Relaxed surfaces of HfPt2Si (Pnma)

Miller indices refer to the conventional cell with roughly a = 7.0 Å, b = 6.8 Å, c = 5.3 Å. A slab's termination, or an adsorbate's site, needn't be the most stable one. Unless it was free, the lattice is the bulk crystal's, which may come from another functional.

A (110) slab with CO added as an adsorbate (1 C, 16 Hf, 1 O, 32 Pt and 16 Si atoms), relaxed in RPBE with the first 32 atoms held:
66
Lattice="-10.4424 0 0 -5.2212 -10.0886 0 0 0 23.7061" pbc="T T F"
Si -7.15 -3.149 6.212
Si -1.929 -3.149 6.212
Pt -10.965 -1.216 6.45
Pt -5.744 -1.216 6.45
Pt -12.547 -5.523 6.794
Pt -7.326 -5.523 6.794
Si -14.937 -9.309 7.028
Si -9.716 -9.309 7.028
Hf -12.367 -8.303 6.975
Hf -7.146 -8.303 6.975
Pt -9.75 -6.853 7.013
Pt -4.529 -6.853 7.013
Hf -9.723 -3.828 7.15
Hf -4.501 -3.828 7.15
Pt -8.347 -1.238 7.369
Pt -3.126 -1.238 7.369
Si -11.163 -5.697 8.717
Si -5.941 -5.697 8.717
Pt -7.338 -3.571 8.849
Pt -2.117 -3.571 8.849
Hf -5.884 -0.94 9.092
Hf -0.662 -0.94 9.092
Pt -10.921 -8.217 9.305
Pt -5.7 -8.217 9.305
Pt -13.551 -9.321 9.381
Pt -8.33 -9.321 9.381
Hf -13.728 -6.392 9.53
Hf -8.507 -6.392 9.53
Pt -9.928 -3.871 9.938
Pt -4.707 -3.871 9.938
Si -8.545 -1.73 9.888
Si -3.324 -1.73 9.888
Si -12.321 -8.366 11.323
Si -7.128 -8.319 11.336
Pt -10.946 -6.209 11.283
Pt -5.745 -6.218 11.273
Hf -7.157 -3.69 11.642
Hf -1.936 -3.712 11.651
Pt -7.32 -0.773 11.818
Pt -2.078 -0.784 11.813
Pt -9.928 -1.937 11.926
Pt -4.733 -1.885 11.898
Hf -15.002 -9.187 12.077
Hf -9.766 -9.166 12.118
Pt -13.56 -6.554 12.354
Pt -8.318 -6.378 12.455
Si -4.499 -4.402 12.497
Si -9.729 -4.374 12.583
Pt -12.53 -8.89 13.84
Pt -7.293 -8.865 13.802
Hf -11.216 -6.317 14.038
Hf -5.891 -6.336 14.046
Si -5.98 -0.881 14.1
Si -0.773 -0.842 14.132
Pt -11.212 -3.273 14.218
Pt -5.941 -3.334 14.208
Hf -3.34 -1.88 14.231
Hf -8.556 -1.765 14.228
Pt -3.157 -4.667 14.448
Pt -4.68 -9.001 14.736
Pt -9.923 -9.035 14.767
Pt -8.391 -4.702 14.757
Si -8.544 -7.119 14.926
Si -13.742 -7.04 15.029
C -8.49 -3.958 16.486
O -8.519 -3.568 17.582

A (110) slab with CO added as an adsorbate (1 C, 16 Hf, 1 O, 32 Pt and 16 Si atoms), relaxed in RPBE with the first 32 atoms held:
66
Lattice="-10.4424 0 0 -5.2212 -10.0886 0 0 0 23.7061" pbc="T T F"
Si -7.15 -3.149 6.212
Si -1.929 -3.149 6.212
Pt -10.965 -1.216 6.45
Pt -5.744 -1.216 6.45
Pt -12.547 -5.523 6.794
Pt -7.326 -5.523 6.794
Si -14.937 -9.309 7.028
Si -9.716 -9.309 7.028
Hf -12.367 -8.303 6.975
Hf -7.146 -8.303 6.975
Pt -9.75 -6.853 7.013
Pt -4.529 -6.853 7.013
Hf -9.723 -3.828 7.15
Hf -4.501 -3.828 7.15
Pt -8.347 -1.238 7.369
Pt -3.126 -1.238 7.369
Si -11.163 -5.697 8.717
Si -5.941 -5.697 8.717
Pt -7.338 -3.571 8.849
Pt -2.117 -3.571 8.849
Hf -5.884 -0.94 9.092
Hf -0.662 -0.94 9.092
Pt -10.921 -8.217 9.305
Pt -5.7 -8.217 9.305
Pt -13.551 -9.321 9.381
Pt -8.33 -9.321 9.381
Hf -13.728 -6.392 9.53
Hf -8.507 -6.392 9.53
Pt -9.928 -3.871 9.938
Pt -4.707 -3.871 9.938
Si -8.545 -1.73 9.888
Si -3.324 -1.73 9.888
Si -7.106 -8.354 11.318
Si -12.327 -8.337 11.326
Pt -10.958 -6.205 11.274
Pt -5.741 -6.207 11.27
Hf -1.926 -3.669 11.647
Hf -7.152 -3.704 11.663
Pt -7.304 -0.761 11.815
Pt -2.094 -0.769 11.811
Pt -9.947 -1.922 11.931
Pt -4.695 -1.928 11.954
Hf -9.77 -9.191 12.073
Hf -14.966 -9.148 12.068
Pt -13.562 -6.489 12.369
Pt -8.338 -6.534 12.357
Si -9.729 -4.38 12.525
Si -4.479 -4.392 12.543
Pt -12.526 -8.859 13.84
Pt -7.325 -8.888 13.841
Hf -11.115 -6.376 14.009
Hf -5.968 -6.286 14.045
Si -0.672 -0.808 13.968
Si -6.013 -0.849 14.095
Pt -5.967 -3.301 14.2
Hf -8.547 -1.893 14.278
Pt -11.087 -3.194 14.439
Hf -3.343 -1.541 14.409
Pt -8.384 -4.663 14.475
Pt -3.054 -4.681 14.528
Pt -9.916 -8.999 14.743
Pt -4.714 -8.919 14.719
Si -13.747 -7.031 14.967
Si -8.521 -7.043 15.014
C -2.234 -3.28 15.694
O -2.757 -2.353 16.388

A (110) slab with CO added as an adsorbate (1 C, 16 Hf, 1 O, 32 Pt and 16 Si atoms), relaxed in RPBE with the first 32 atoms held:
66
Lattice="-10.4424 0 0 -5.2212 -10.0886 0 0 0 23.7061" pbc="T T F"
Si -7.15 -3.149 6.212
Si -1.929 -3.149 6.212
Pt -10.965 -1.216 6.45
Pt -5.744 -1.216 6.45
Pt -12.547 -5.523 6.794
Pt -7.326 -5.523 6.794
Si -14.937 -9.309 7.028
Si -9.716 -9.309 7.028
Hf -12.367 -8.303 6.975
Hf -7.146 -8.303 6.975
Pt -9.75 -6.853 7.013
Pt -4.529 -6.853 7.013
Hf -9.723 -3.828 7.15
Hf -4.501 -3.828 7.15
Pt -8.347 -1.238 7.369
Pt -3.126 -1.238 7.369
Si -11.163 -5.697 8.717
Si -5.941 -5.697 8.717
Pt -7.338 -3.571 8.849
Pt -2.117 -3.571 8.849
Hf -5.884 -0.94 9.092
Hf -0.662 -0.94 9.092
Pt -10.921 -8.217 9.305
Pt -5.7 -8.217 9.305
Pt -13.551 -9.321 9.381
Pt -8.33 -9.321 9.381
Hf -13.728 -6.392 9.53
Hf -8.507 -6.392 9.53
Pt -9.928 -3.871 9.938
Pt -4.707 -3.871 9.938
Si -8.545 -1.73 9.888
Si -3.324 -1.73 9.888
Si -12.339 -8.36 11.318
Si -7.117 -8.355 11.315
Pt -10.963 -6.218 11.266
Pt -5.736 -6.209 11.26
Hf -7.157 -3.689 11.684
Hf -1.939 -3.686 11.671
Pt -7.345 -0.758 11.822
Pt -2.115 -0.771 11.842
Pt -9.963 -1.876 11.901
Pt -4.76 -1.865 11.885
Hf -9.771 -9.159 12.112
Hf -15.007 -9.147 12.117
Pt -13.555 -6.532 12.354
Pt -8.324 -6.503 12.35
Si -9.727 -4.399 12.478
Si -4.498 -4.381 12.491
Pt -12.539 -8.864 13.849
Pt -7.306 -8.809 13.811
Hf -11.165 -6.278 14.049
Hf -5.942 -6.263 14.047
Si -5.927 -0.79 14.131
Pt -11.128 -3.261 14.181
Pt -5.925 -3.247 14.19
Hf -8.525 -1.755 14.234
Si -0.77 -0.794 14.165
Hf -3.3 -1.832 14.316
Pt -8.345 -4.556 14.407
Pt -3.114 -4.601 14.415
Pt -9.922 -8.853 14.743
Pt -4.7 -8.93 14.761
Si -13.752 -6.973 14.981
Si -8.514 -6.928 14.994
C -3.112 -1.142 16.492
O -2.995 -0.866 17.604

A (110) slab (16 Hf, 32 Pt and 16 Si atoms), relaxed in RPBE with the first 32 atoms held:
64
Lattice="-10.4424 0 0 -5.2212 -10.0886 0 0 0 23.7061" pbc="T T F"
Si -7.15 -3.149 6.212
Si -1.929 -3.149 6.212
Pt -10.965 -1.216 6.45
Pt -5.744 -1.216 6.45
Pt -12.547 -5.523 6.794
Pt -7.326 -5.523 6.794
Si -14.937 -9.309 7.028
Si -9.716 -9.309 7.028
Hf -12.367 -8.303 6.975
Hf -7.146 -8.303 6.975
Pt -9.75 -6.853 7.013
Pt -4.529 -6.853 7.013
Hf -9.723 -3.828 7.15
Hf -4.501 -3.828 7.15
Pt -8.347 -1.238 7.369
Pt -3.126 -1.238 7.369
Si -11.163 -5.697 8.717
Si -5.941 -5.697 8.717
Pt -7.338 -3.571 8.849
Pt -2.117 -3.571 8.849
Hf -5.884 -0.94 9.092
Hf -0.662 -0.94 9.092
Pt -10.921 -8.217 9.305
Pt -5.7 -8.217 9.305
Pt -13.551 -9.321 9.381
Pt -8.33 -9.321 9.381
Hf -13.728 -6.392 9.53
Hf -8.507 -6.392 9.53
Pt -9.928 -3.871 9.938
Pt -4.707 -3.871 9.938
Si -8.545 -1.73 9.888
Si -3.324 -1.73 9.888
Si -12.341 -8.358 11.319
Si -7.119 -8.359 11.319
Pt -10.958 -6.219 11.267
Pt -5.737 -6.219 11.266
Hf -7.158 -3.696 11.677
Hf -1.937 -3.695 11.678
Pt -7.334 -0.765 11.829
Pt -2.114 -0.766 11.829
Pt -9.966 -1.869 11.9
Pt -4.744 -1.87 11.9
Hf -9.782 -9.15 12.115
Hf -15.003 -9.149 12.114
Pt -13.549 -6.522 12.357
Pt -8.327 -6.521 12.356
Si -9.725 -4.394 12.484
Si -4.504 -4.395 12.484
Pt -12.541 -8.85 13.842
Pt -7.32 -8.849 13.841
Hf -11.164 -6.26 14.054
Hf -5.943 -6.26 14.055
Pt -11.135 -3.234 14.188
Pt -5.914 -3.234 14.187
Hf -8.52 -1.783 14.23
Hf -3.298 -1.781 14.23
Si -5.951 -0.778 14.186
Si -0.729 -0.777 14.187
Pt -8.337 -4.563 14.405
Pt -3.116 -4.562 14.405
Pt -9.922 -8.87 14.757
Pt -4.701 -8.865 14.756
Si -13.737 -6.934 14.994
Si -8.516 -6.937 14.993
